Relaxed structures from a DFT study of the etch step (*Ge)GeF3 + H(g) → *Ge• + GeHF3(g) (H• breaking the last Ge-Ge back bond; once the site has reacted with 2 F2) on Si0.5Ge0.5(100)-(2×1), with one F on each dimer atom

They can include metastable forms and reference structures, such as a clean host or a free molecule. Learned potentials proposed many of the starting structures, and made any amorphous part.

A slab (F12Ge28H17Si28, net moment 1 μB), relaxed in r2SCAN+rVV10 with the first 32 atoms held:
85
Lattice="11.0667 0 0 0 11.0667 0 0 0 25" pbc="T T F"
H 3.598 0.842 6.015
H 9.121 0.841 6.005
H 4.704 1.916 6.021
H 10.257 1.954 6.036
H 0.807 3.582 6.037
H 6.372 3.599 6.016
H 1.93 4.685 6.029
H 7.483 4.721 6.046
H 9.133 6.326 6.044
H 3.584 6.371 6
H 4.724 7.489 6.036
H 10.237 7.505 6.044
H 0.831 9.102 6.049
H 6.342 9.119 6.042
H 1.928 10.234 6.016
H 7.467 10.225 6.018
Ge 2.767 0 6.959
Ge 8.3 0 6.959
Si 0 2.767 6.959
Ge 5.533 2.767 6.959
Ge 2.767 5.533 6.959
Si 8.3 5.533 6.959
Si 0 8.3 6.959
Si 5.533 8.3 6.959
Si 1.383 1.383 8.343
Ge 6.917 1.383 8.343
Si 4.15 4.15 8.343
Ge 9.683 4.15 8.343
Si 1.383 6.917 8.343
Si 6.917 6.917 8.343
Ge 4.15 9.683 8.343
Ge 9.683 9.683 8.343
Si 5.536 0.005 9.715
Si 2.761 2.785 9.653
Si 0.037 5.522 9.699
Ge 5.554 5.512 9.736
Ge 2.748 8.277 9.74
Si 8.255 8.291 9.685
Ge 11.05 0.065 9.768
Ge 8.325 2.746 9.796
Ge 4.136 1.408 11.046
Si 1.428 4.142 11.04
Ge 9.619 6.866 11.019
Si 1.383 9.709 11.042
Si 6.948 4.147 11.123
Ge 6.9 9.683 11.118
Ge 4.174 6.917 11.196
Si 9.717 1.443 11.252
Ge 11.034 8.308 12.345
Si 2.742 11.054 12.369
Si 0.147 2.826 12.497
Ge 5.55 2.803 12.493
Si 8.258 5.515 12.483
Ge 2.767 5.432 12.569
Si 5.531 8.335 12.576
Ge 8.347 11.025 12.602
Si 1.405 1.297 13.804
Ge 1.266 6.899 13.821
Si 3.983 9.656 13.8
Ge 6.696 1.175 13.915
Ge 9.916 4.367 13.862
Si 6.91 6.906 13.851
Si 9.752 9.586 13.895
Ge 4.184 4.082 14.059
F 9.244 2.783 14.602
Si 0.425 10.621 15.049
Si 4.851 0.276 15.133
Ge 3.219 2.111 15.15
Ge 2.107 8.826 15.069
F 7.38 4.307 15.242
Si 5.362 5.805 15.24
Ge 8.708 7.825 15.151
F 4.182 6.898 15.35
Ge 7.366 2.594 15.743
Si 9.975 5.829 15.824
F 0.341 6.118 16.475
F 0.051 11.059 16.534
F 5.82 2.721 16.574
F 8.046 8.525 16.613
F 5.314 10.89 16.586
F 5.763 5.598 16.749
F 2.543 8.601 16.735
F 2.656 2.476 16.752
H 9.188 5.153 16.877
F 8.424 2.483 17.075

A slab (F12Ge28H17Si28), relaxed in r2SCAN+rVV10 with the first 32 atoms held:
85
Lattice="11.0667 0 0 0 11.0667 0 0 0 25" pbc="T T F"
H 3.598 0.842 6.015
H 9.121 0.841 6.005
H 4.704 1.916 6.021
H 10.257 1.954 6.036
H 0.807 3.582 6.037
H 6.372 3.599 6.016
H 1.93 4.685 6.029
H 7.483 4.721 6.046
H 9.133 6.326 6.044
H 3.584 6.371 6
H 4.724 7.489 6.036
H 10.237 7.505 6.044
H 0.831 9.102 6.049
H 6.342 9.119 6.042
H 1.928 10.234 6.016
H 7.467 10.225 6.018
Ge 2.767 0 6.959
Ge 8.3 0 6.959
Si 0 2.767 6.959
Ge 5.533 2.767 6.959
Ge 2.767 5.533 6.959
Si 8.3 5.533 6.959
Si 0 8.3 6.959
Si 5.533 8.3 6.959
Si 1.383 1.383 8.343
Ge 6.917 1.383 8.343
Si 4.15 4.15 8.343
Ge 9.683 4.15 8.343
Si 1.383 6.917 8.343
Si 6.917 6.917 8.343
Ge 4.15 9.683 8.343
Ge 9.683 9.683 8.343
Si 2.771 2.787 9.666
Si 0.041 5.525 9.702
Ge 5.531 5.526 9.738
Si 8.266 8.289 9.708
Si 5.545 11.062 9.72
Ge 11.049 0.049 9.769
Ge 8.316 2.753 9.801
Ge 2.748 8.277 9.75
Ge 4.155 1.401 11.043
Si 1.425 4.148 11.041
Ge 9.643 6.864 11.044
Si 6.903 4.143 11.105
Si 1.372 9.694 11.055
Ge 6.92 9.697 11.139
Si 9.694 1.408 11.226
Ge 4.155 6.912 11.22
Si 0.132 2.785 12.449
Ge 11.03 8.331 12.412
Si 2.748 11.052 12.36
Ge 5.534 2.805 12.523
Si 8.213 5.511 12.458
Ge 2.721 5.46 12.624
Si 5.551 8.333 12.59
Ge 8.298 0.03 12.675
Si 1.423 1.313 13.78
Ge 9.854 4.278 13.755
Si 4.051 9.71 13.78
Si 6.94 6.92 13.85
Ge 1.296 6.958 13.939
Si 9.751 9.672 13.925
Ge 4.161 4.104 14.041
Ge 6.777 1.369 14.051
F 9.303 2.911 14.785
Si 4.933 0.295 15.14
Ge 8.808 7.796 15.117
Ge 2.228 8.888 15.08
Si 0.491 10.642 15.085
Ge 3.258 2.093 15.161
F 6.849 4.447 15.245
Si 10.558 6.063 15.193
Si 5.594 5.612 15.337
F 4.375 6.756 15.257
Ge 7.486 2.189 16.232
F 0.159 0.029 16.569
F 5.255 10.713 16.552
F 8.123 0.63 16.712
F 2.639 2.469 16.737
F 10.889 5.59 16.673
F 8.326 8.185 16.736
F 2.622 8.584 16.74
F 5.837 2.242 16.87
F 5.668 5.634 16.92
H 8.236 3.209 17.049
